Relaxed point defects in Mg (P63/mmc)

Each is one defect in a periodic cell, named by the atoms that it adds and removes. Nearby atoms may have rearranged, and its site needn't be the most stable one. Unless it was free, the lattice is the bulk crystal's, which may come from another functional.

Se in place of one Mg atom (Mg47Se), relaxed in PBEsol:
48
Lattice="0 0 10.3143 9.5255 5.4996 0 -9.5255 5.4996 0" pbc="T T T"
Se 0 1.833 1.289
Mg -3.163 1.861 1.289
Mg 3.163 1.861 1.289
Mg -4.792 4.6 1.289
Mg -1.605 4.558 1.289
Mg 1.605 4.558 1.289
Mg 4.792 4.6 1.289
Mg -3.175 7.333 1.289
Mg 0 7.299 1.289
Mg 3.175 7.333 1.289
Mg -1.557 10.08 1.289
Mg 1.557 10.08 1.289
Mg -1.577 0.923 3.857
Mg 1.577 0.923 3.857
Mg -6.357 3.671 3.861
Mg -3.196 3.678 3.863
Mg 0 3.655 3.857
Mg 3.196 3.678 3.863
Mg 6.357 3.671 3.861
Mg -4.77 6.419 3.861
Mg -1.586 6.408 3.861
Mg 1.586 6.408 3.861
Mg 4.77 6.419 3.861
Mg 0 9.142 3.863
Mg 0 1.833 6.446
Mg -4.776 4.591 6.446
Mg -1.592 4.592 6.446
Mg 1.592 4.592 6.446
Mg 4.776 4.591 6.446
Mg -6.341 7.332 6.446
Mg -3.175 7.333 6.446
Mg 0 7.317 6.446
Mg 3.175 7.333 6.446
Mg 6.341 7.332 6.446
Mg -1.593 10.074 6.446
Mg 1.593 10.074 6.446
Mg -1.577 0.923 9.036
Mg 1.577 0.923 9.036
Mg -6.357 3.671 9.032
Mg -3.196 3.678 9.03
Mg 0 3.655 9.036
Mg 3.196 3.678 9.03
Mg 6.357 3.671 9.032
Mg -4.77 6.419 9.032
Mg -1.586 6.408 9.032
Mg 1.586 6.408 9.032
Mg 4.77 6.419 9.032
Mg 0 9.142 9.03
